Relaxed structures: amorphous W51Y20Zr17Al12

A learned potential made each cell by melting and quenching, and DFT then relaxed it at 0 K.

A cell of the glass, with its volume free (12 Al, 51 W, 20 Y and 17 Zr atoms), relaxed in r2SCAN:
100
Lattice="12.6718 0 0 0 12.6718 0 0 0 12.6718" pbc="T T T"
Al 2.177 12.335 0.224
Al 10.111 1.374 0.303
W 5.546 2.371 0.339
Y 8.977 5.924 0.331
Zr 9.877 11.315 0.476
W 7.572 0.637 0.654
Zr 0.756 2.54 0.813
Zr 12.362 5.689 0.773
Y 0.266 10.052 0.77
W 4.824 12.38 0.857
Y 4.292 6.932 1.417
W 8.411 9.096 1.478
W 5.805 9.637 1.871
Zr 3.319 1.785 2.024
W 11.188 3.103 2.012
Y 8.168 3.344 2.127
W 3.182 10.456 2.145
W 11.955 0.315 2.192
W 4.974 4.088 2.37
W 7.401 11.569 2.659
W 2.502 4.489 2.779
Zr 10.905 7.965 2.905
W 9.375 0.635 2.961
Y 1.626 7.652 2.972
Y 7.19 6.645 3.082
W 10.258 10.884 3.051
W 1.617 12.28 3.107
Zr 6.106 1.545 3.185
W 0.013 4.903 3.325
Al 10.045 5.316 3.25
W 12.668 10.257 3.664
Zr 0.879 2.24 3.946
W 8.175 9.422 4.05
Zr 4.323 12.032 3.996
Al 4.388 5.966 4.464
Zr 5.113 8.99 4.459
Zr 10.554 2.753 4.731
Al 6.256 4.154 4.89
Zr 11.879 12.64 5.103
Y 3.73 2.767 5.219
W 9.492 7.47 5.365
W 6.752 11.774 5.358
W 9.219 12.016 5.435
W 8.676 4.855 5.493
W 12.445 7.861 5.508
W 10.779 9.798 5.498
W 11.39 5.466 5.595
Y 2.089 9.882 5.558
Y 1.827 5.599 5.84
Zr 7.846 2.031 5.99
W 6.593 6.627 6.072
Al 2.175 0.135 6.198
W 7.074 9.265 6.419
W 4.784 10.946 6.676
Zr 4.144 7.954 7.152
Y 0.21 2.584 7.258
W 4.589 4.985 7.34
W 9.827 3.825 7.629
W 10.047 1.051 7.661
W 9.211 6.439 7.726
W 7.651 12.517 7.749
W 7.058 4.377 7.802
W 11.341 8.017 7.858
Y 12.427 11.342 7.9
Y 4.982 1.158 8.001
W 12.334 5.654 7.999
Y 9.233 10.048 8.159
W 1.201 8.288 8.376
W 2.874 10.952 8.365
W 6.662 7.204 8.491
W 2.172 5.87 8.784
Al 2.169 0.839 9.099
W 7.859 2.2 9.083
W 3.292 3.405 9.073
Y 6.067 10.3 9.394
W 3.423 8.742 9.651
W 10.427 2.613 9.836
W 8.847 7.511 9.949
Zr 4.649 6.067 10.019
W 5.548 3.34 10.236
W 8.13 4.96 10.201
Y 0.647 3.589 10.334
Zr 11.411 9.568 10.344
Zr 10.986 5.88 10.364
Al 1.44 10.399 10.532
Y 9.084 12.5 10.474
W 3.83 11.907 10.68
Al 6.152 0.648 10.888
Y 12.393 0.296 11.05
Y 1.278 7.392 11.306
W 3.45 1.638 11.404
Al 8.698 9.618 11.391
W 7.997 2.776 11.685
Y 6.438 7.86 11.805
W 10.685 3.735 12.122
Y 3.18 4.416 12.32
Zr 3.708 9.685 12.323
Al 6.207 4.853 12.459
W 6.729 10.971 12.5
Al 10.723 8.143 12.593

A cell of the glass, with its volume free (12 Al, 51 W, 20 Y and 17 Zr atoms), relaxed in r2SCAN:
100
Lattice="12.6531 0 0 0 12.6531 0 0 0 12.6531" pbc="T T T"
Y 8.11 11.365 0.038
Zr 10.607 5.785 0.238
Y 11.325 10.889 0.266
Y 1.77 12.062 0.253
W 1.04 6.404 0.376
W 1.528 9.112 0.402
Zr 0.117 3.721 0.5
W 6.719 8.606 0.543
Y 4.779 11.134 0.595
W 7.971 4.15 0.908
Y 10.038 1.774 0.999
W 3.663 7.651 0.951
Al 11.872 8.103 1.322
Y 2.277 2.065 1.574
W 5.615 6.061 1.625
Y 6.903 1.381 1.853
W 4.899 3.498 1.889
W 12.236 0.36 2.169
Al 9.118 9.471 2.156
W 2.701 5.078 2.311
W 8.121 6.908 2.297
W 12.573 5.543 2.694
W 9.92 4.672 2.784
W 1.439 7.711 2.836
W 5.676 9.069 2.837
W 2.885 9.866 2.785
W 7.267 11.251 2.9
Zr 0.099 10.343 2.993
W 7.151 4.356 3.322
W 10.045 11.86 3.331
Zr 4.507 12.341 3.381
Zr 12.348 2.647 3.587
W 3.83 7.136 3.677
Zr 10.674 7.536 3.67
W 1.616 12.635 3.692
Al 3.215 2.221 4.283
W 4.664 4.567 4.272
W 6.332 6.819 4.446
Y 9.035 2.263 4.598
W 5.819 2.178 4.679
W 8.698 5.912 5.03
Y 8.119 9.25 4.998
W 6.732 12.433 5.044
W 11.186 5.088 5.094
W 12.005 12.534 5.13
Y 1.698 4.724 5.256
Al 11.085 9.905 5.251
Y 4.713 9.461 5.596
Y 0.721 7.789 5.751
Al 1.427 1.429 5.982
Al 6.733 4.373 6.137
Y 1.719 10.918 6.318
Zr 11.596 2.725 6.496
Y 9.412 12.12 6.496
W 10.312 7.428 6.646
Y 4.174 0.262 6.658
W 4.315 3.222 6.671
Y 4.562 6.303 6.881
W 7.55 7.374 7.286
Y 7.002 1.464 7.604
Zr 9.124 4.598 7.615
W 11.929 5.529 7.638
W 12.246 0.433 7.688
Zr 11.789 10.394 7.919
Zr 6.477 10.688 7.936
Al 1.824 6.082 8.096
Al 9.073 9.388 8.069
Zr 1.587 3.217 8.158
Al 9.863 1.748 8.435
W 2.611 8.568 8.421
W 0.004 7.88 8.827
W 6.363 3.72 8.923
W 3.82 10.816 9.003
Al 4.255 2.164 9.149
W 5.179 8.328 9.146
Zr 2.096 0.312 9.209
W 11.632 3.486 9.182
W 6.958 6.024 9.492
Zr 9.939 6.816 9.679
Zr 3.954 5.057 9.773
Y 8.715 12.026 9.817
W 5.441 12.58 10.049
W 7.737 8.567 10.279
Zr 0.942 10.302 10.302
W 10.458 9.67 10.361
Zr 0.36 5.372 10.469
W 2.227 7.307 10.702
Y 11.991 0.894 10.77
Y 9.088 3.639 10.808
W 5.962 10.145 10.882
W 6.805 1.931 11.035
Al 1.898 2.922 10.972
Al 3.509 9.384 11.249
W 12.096 8.059 11.406
W 5.213 7.103 11.491
W 5.999 4.306 11.824
Zr 4.33 1.846 12.006
W 7.814 6.331 12.093
W 9.488 8.41 12.437
W 3.283 5.001 12.484

A cell of the glass, with its volume free (12 Al, 51 W, 20 Y and 17 Zr atoms), relaxed in r2SCAN:
100
Lattice="12.6998 0 0 0 12.6998 0 0 0 12.6998" pbc="T T T"
W 6.615 8.544 0.091
Zr 11.103 4.897 0.239
W 12.008 12.558 0.483
Y 7.117 0.641 0.591
Y 0.925 7.178 0.662
Zr 1.937 3.665 0.77
Y 7.619 4.618 0.828
Y 9.29 7.755 0.96
W 3.56 12.007 1.039
Zr 11.785 9.593 1.155
W 9.66 11.459 1.159
W 9.93 1.63 1.334
Y 4.011 6.34 1.299
W 1.54 0.775 1.701
Zr 1.583 10.316 1.883
W 7.448 10.27 1.948
W 12.199 2.383 2.329
W 6.554 7.223 2.329
Y 4.216 2.207 2.691
Al 0.277 5.028 2.721
Y 4.688 9.409 2.73
W 10.218 4.148 2.76
Al 5.78 12.186 2.977
W 11.698 12.143 3.162
Al 5.595 4.832 3.29
W 8.655 12.522 3.272
Y 7.524 2.482 3.401
W 9.951 10.073 3.512
Al 2.134 7.919 3.627
W 8.032 5.585 3.658
W 1.555 2.664 3.779
Zr 10.716 6.72 3.779
W 12.458 9.244 3.855
W 8.044 8.32 4.041
W 10.352 1.736 4.209
Y 2.569 11.885 4.187
Y 2.884 5.047 4.596
Al 7.296 10.705 4.852
W 12.326 3.974 5.021
W 0.14 0.901 5.106
W 9.455 4.091 5.299
Al 0.341 6.771 5.311
Y 5.487 7.092 5.388
Y 5.42 0.664 5.721
W 12.594 10.89 5.807
Zr 10.529 8.774 6.009
Y 9.976 12.036 5.999
Y 6.384 4.085 6.125
W 8.534 6.444 6.115
Al 8.36 1.822 6.348
Zr 1.848 8.884 6.505
Y 4.842 10.018 6.516
W 11.09 2.369 6.685
W 11.105 5.658 6.817
Y 2.459 2.092 7.023
W 2.173 11.672 7.07
W 7.659 8.761 7.244
Zr 7.259 11.768 7.663
W 12.354 0.295 7.753
Y 1.431 5.373 7.877
W 12.188 7.721 7.898
Zr 8.969 4.113 8.217
W 6.47 1.644 8.375
Al 4.531 12.251 8.427
W 7.036 6.644 8.47
W 9.581 7.278 8.498
Zr 4.233 7.508 8.716
Al 9.626 1.195 8.844
Y 4.789 4.393 8.809
Zr 0.012 10.301 8.791
Y 9.676 10.662 8.973
Zr 12.495 2.795 9.113
W 2.985 10.063 9.164
W 1.85 0.028 9.318
W 11.312 5.517 9.613
Zr 6.015 9.791 9.812
W 4.385 1.621 10.106
Zr 1.175 7.745 10.114
W 6.727 12.634 10.334
W 11.916 0.115 10.416
W 2.356 3.191 10.534
W 8.502 8.387 10.655
Y 7.336 2.928 10.782
W 10.324 3.119 10.792
Al 8.91 5.702 10.793
W 11.083 7.915 10.803
W 2.97 5.852 11.041
W 3.821 11.821 11.017
Zr 5.949 6.558 11.064
W 0.507 4.859 11.163
W 9.589 0.519 11.536
W 10.817 10.482 11.481
Zr 1.113 10.663 11.596
W 1.764 0.875 11.772
Zr 3.714 8.824 11.839
W 8.126 10.716 11.802
Al 4.615 3.996 11.938
W 12.37 2.372 12.207
W 4.191 1.513 12.639
Al 5.634 10.888 12.609

A cell of the glass, with its volume free (12 Al, 51 W, 20 Y and 17 Zr atoms), relaxed in r2SCAN:
100
Lattice="12.6912 0 0 0 12.6912 0 0 0 12.6912" pbc="T T T"
W 0.839 3.098 0.036
W 6.545 7.41 0.021
Zr 6.858 0.28 0.149
W 5.748 4.896 0.206
Al 12.653 7.766 0.162
W 4.623 9.188 0.53
W 12.377 10.491 0.539
W 8.742 5.924 0.61
W 2.361 1.087 0.727
W 4.844 2.126 0.656
Zr 12.285 0.687 0.967
W 3.001 4.023 0.993
Zr 9.829 8.733 0.954
W 2.206 11.11 0.99
Zr 7.708 3.267 1.107
Zr 11.482 5.307 1.135
Al 2.347 8.48 1.5
W 9.421 0.76 1.648
W 1.458 6.022 1.871
W 4.199 6.368 2.071
W 8.091 11.28 2.135
Zr 4.719 11.811 2.071
W 7.477 8.636 2.256
W 10.914 11.263 2.584
W 6.841 6.098 2.685
W 5.271 3.928 2.783
Zr 0.702 3.034 2.913
W 3.478 1.946 3.049
W 9.455 6.523 3.063
Y 12.594 8.79 3.101
Zr 6.52 1.295 3.217
W 5.134 8.482 3.285
Y 10.011 3.41 3.355
Al 11.544 0.902 3.676
W 12.227 5.695 3.745
W 3.127 10.023 3.734
Y 1.391 12.301 3.654
W 9.344 9.661 3.863
W 2.823 4.604 3.986
W 2.511 7.353 3.997
Zr 6.417 10.821 4.626
Y 9.08 0.074 4.749
Zr 7.278 4.242 4.789
W 4.336 0.107 4.919
W 4.86 5.983 4.914
Al 10.645 7.73 5.023
Zr 7.475 7.597 5.299
W 4.723 3.054 5.357
W 2.394 1.823 5.576
Al 0.912 4.311 5.709
W 0.377 7.009 5.77
W 4.454 8.787 5.815
Y 11.726 10.818 5.826
W 6.443 1.276 6.016
W 1.652 9.274 6.018
Al 8.927 2.573 6.399
Al 8.644 10.278 6.38
Y 11.948 2.051 6.459
Y 10.227 5.197 6.529
W 2.769 11.543 6.506
W 2.711 6.592 6.726
W 6.58 9.068 7.532
W 5.256 11.306 7.465
W 5.177 6.689 7.588
W 4.405 1.075 7.687
Y 10.174 8.204 7.805
Y 7.937 0.287 7.945
Y 3.146 3.888 8.034
Y 6.661 3.854 7.959
Al 0.242 5.198 8.043
W 1.762 0.753 8.073
W 3.354 9.105 8.095
W 7.615 6.871 8.351
Al 0.995 10.828 8.43
Y 0.609 7.947 8.647
Y 11.125 12.519 8.98
Al 9.588 2.981 9.053
W 3.435 11.501 9.387
Al 3.331 6.763 9.535
Y 8.364 10.364 9.523
Y 0.157 2.661 9.75
Al 5.897 12.341 10.065
W 5.768 5.853 10.217
Zr 5.304 9.017 10.22
Y 10.765 5.938 10.383
Zr 3.34 1.534 10.606
W 8.203 7.559 10.718
Zr 8.676 0.738 10.772
Zr 6.263 2.665 10.847
Y 11.187 9.524 10.804
W 8.081 4.919 10.938
W 3.935 4.309 11.142
Zr 1.056 12.276 11.109
Y 2.143 9.253 11.174
Y 1.168 5.514 11.279
W 4.109 11.627 11.971
Y 10.382 2.9 12.143
W 3.796 6.834 12.229
Zr 7.313 10.156 12.319
W 10.011 11.723 12.599

A cell of the glass, with its volume free (12 Al, 51 W, 20 Y and 17 Zr atoms), relaxed in r2SCAN:
100
Lattice="12.683 0 0 0 12.683 0 0 0 12.683" pbc="T T T"
Zr 3.959 0.366 0.011
W 10.871 1.191 0.005
Al 4.158 4.982 0.009
W 7.098 5.373 0.014
Zr 6.197 2.588 0.387
W 9.037 3.54 0.371
Y 11.281 8.677 0.407
W 0.051 2.695 0.791
W 2.735 2.708 0.942
Al 1.233 0.37 1.107
Al 8.601 0.784 1.317
W 5.157 10.734 1.342
Y 11.811 5.502 1.369
Al 3.71 7.481 1.383
Y 1.994 10.259 1.372
Al 6.361 8.072 1.704
Zr 8.689 6.173 2.117
Zr 11.35 12.21 2.192
Zr 8.396 10.287 2.278
W 6.208 0.191 2.416
Y 5.58 5.217 2.709
Y 2.27 5.022 2.763
W 4.442 2.335 2.902
Y 0.738 7.911 2.89
Y 10.32 3.061 3.177
Al 7.281 2.762 3.31
Zr 3.465 12.457 3.253
Y 1.007 2.107 3.629
Y 4.056 9.143 3.761
Zr 8.766 0.199 4.169
W 10.865 10.617 4.212
Al 7.442 8.178 4.288
W 6.454 10.943 4.265
Y 10.387 7.615 4.357
Al 12.313 5.266 4.561
W 7.947 5.291 4.776
Y 1.276 10.79 4.933
W 11.504 0.277 5.079
Al 3.5 3.544 5.139
Zr 5.685 1.245 5.23
Y 5.13 6.799 5.556
W 6.115 3.977 5.721
W 8.913 10.165 5.655
W 4.459 11.408 5.803
W 8.495 2.574 5.859
W 11.463 2.749 5.87
Y 1.696 7.465 6
W 10.041 4.98 6.27
W 1.115 4.061 6.374
Y 2.336 0.92 6.454
W 7.42 12.099 6.611
W 9.929 0.276 7.024
Zr 11.669 10.644 7.07
W 3.344 5.299 7.188
Zr 8.394 7.372 7.192
Y 6.045 9.486 7.338
Zr 11.441 7.513 7.521
W 3.006 10.586 7.737
W 7.595 4.494 7.84
W 12.192 1.523 7.956
W 5.198 12.655 7.975
Zr 4.735 3.023 8.133
W 7.474 1.791 8.254
W 9.91 2.812 8.304
W 12.084 4.521 8.256
W 5.639 6.235 8.382
W 9.31 10.266 8.373
W 1.134 8.975 8.599
W 1.351 6.205 8.732
Al 0.888 11.976 8.702
W 3.553 7.962 8.764
Zr 1.783 3.173 8.897
W 9.891 5.452 9.074
W 7.574 11.912 9.4
W 3.229 0.564 9.476
Zr 10.833 12.619 9.78
W 3.538 5.443 9.939
W 7.432 8.999 9.904
W 7.676 6.361 10.096
W 9.862 8.085 10.072
W 11.875 9.745 10.071
W 11.963 6.675 10.334
W 5.836 1.214 10.379
Y 4.927 10.697 10.375
W 5.833 4.438 10.5
W 8.252 3.631 10.581
Zr 11.215 3.184 10.834
W 3.743 2.822 11.044
Y 2.057 10.762 10.958
Zr 1.03 1.263 11.125
W 8.584 1.2 11.286
Zr 5.261 7.443 11.42
Y 1.876 7.682 11.612
Y 1.228 4.665 11.677
W 9.899 5.731 11.83
Y 9.363 10.906 11.761
Al 12.228 11.532 12.192
W 8.375 7.76 12.382
Al 6.806 9.726 12.386
W 6.659 12.324 12.487

A cell of the glass, with its volume free (12 Al, 51 W, 20 Y and 17 Zr atoms), relaxed in r2SCAN:
100
Lattice="12.6763 0 0 0 12.6763 0 0 0 12.6763" pbc="T T T"
W 11.24 10.518 0.027
Al 5.599 0.075 0.333
Y 5.791 3.321 0.366
W 3.452 10.948 0.414
W 6.002 10.016 0.709
Y 10.368 2.99 1.127
Zr 0.467 5.386 1.06
Zr 5.476 6.631 1.072
W 9.366 12.112 1.236
Al 12.057 0.307 1.323
Y 8.951 8.903 1.261
Y 2.534 1.016 1.456
W 10.735 6.294 1.544
W 1.027 10.758 1.754
W 12.39 8.329 2.013
Y 3.218 8.484 2.324
Y 7.521 1.581 2.501
Y 3.051 4.451 2.592
W 11.251 10.665 2.789
Y 8.521 5.564 2.885
Al 0.27 2.523 3.024
Zr 5.588 11.432 3.014
W 5.928 4.857 3.537
Al 2.855 11.481 3.549
Y 6.53 8.41 3.609
Zr 10.275 0.881 3.705
Zr 4.786 1.909 3.739
Al 1.187 6.635 3.836
W 0.452 12.552 3.797
Zr 8.602 11.054 3.938
Y 11.542 4.815 4.409
Y 10.518 7.971 4.364
W 2.211 1.621 4.798
Zr 4.199 6.598 4.91
Y 0.99 9.412 4.915
Y 8.419 3.305 5.226
W 4.111 9.709 5.246
W 6.808 0.714 5.309
W 11.357 11.427 5.25
Al 4.438 12.253 5.524
W 7.431 6.259 5.55
W 5.305 3.836 5.77
W 6.563 10.793 5.875
Y 12.022 1.837 6.097
W 8.186 8.745 6.082
Y 2.129 4.32 6.157
Zr 1.805 12.176 6.383
W 4.108 1.785 6.718
W 5.863 8.165 6.807
Zr 9.134 12.605 6.832
W 9.656 5.734 6.926
Al 3.16 8.085 7.105
Y 0.465 6.903 7.488
Y 10.503 9.164 7.579
W 6.976 2.205 7.678
W 12.132 11.52 7.682
Zr 6.913 4.969 7.803
Al 4.17 5.9 7.836
W 4.452 10.424 7.827
W 9.43 2.923 7.993
W 6.015 12.593 7.959
W 1.796 10.045 8.088
Zr 1.676 2.203 8.504
Zr 11.865 4.2 8.717
Zr 7.984 7.456 8.779
Zr 7.538 10.412 8.843
W 3.479 12.672 8.786
Al 11.31 1.201 9.008
Zr 4.493 3.148 9.133
W 5.017 8.394 9.313
W 2.131 4.918 9.412
Al 9.206 4.993 9.507
W 8.593 0.613 9.638
Al 10.809 6.97 9.592
W 0.892 12.345 9.576
W 10.429 11.355 9.761
W 2.555 7.583 9.869
Zr 12.559 9.35 10.113
W 7.293 3.152 10.153
W 6.023 0.835 10.452
W 2.711 10.339 10.488
W 9.946 2.818 10.701
Y 5.284 5.794 10.666
W 0.51 6.264 10.793
W 9.418 9.092 10.773
W 5.282 10.981 10.791
W 3.262 0.506 11.255
W 6.832 8.683 11.37
Y 0.254 2.359 11.536
W 11.116 5.057 11.647
W 10.601 0.358 11.695
W 8.109 11.36 11.669
Zr 2.921 3.677 11.763
W 4.187 8.519 11.95
Y 8.363 5.982 12.091
W 0.874 11.742 12.052
Al 8.107 1.394 12.203
W 11.301 7.74 12.194
W 2.752 6.414 12.425
W 1.31 8.774 12.525
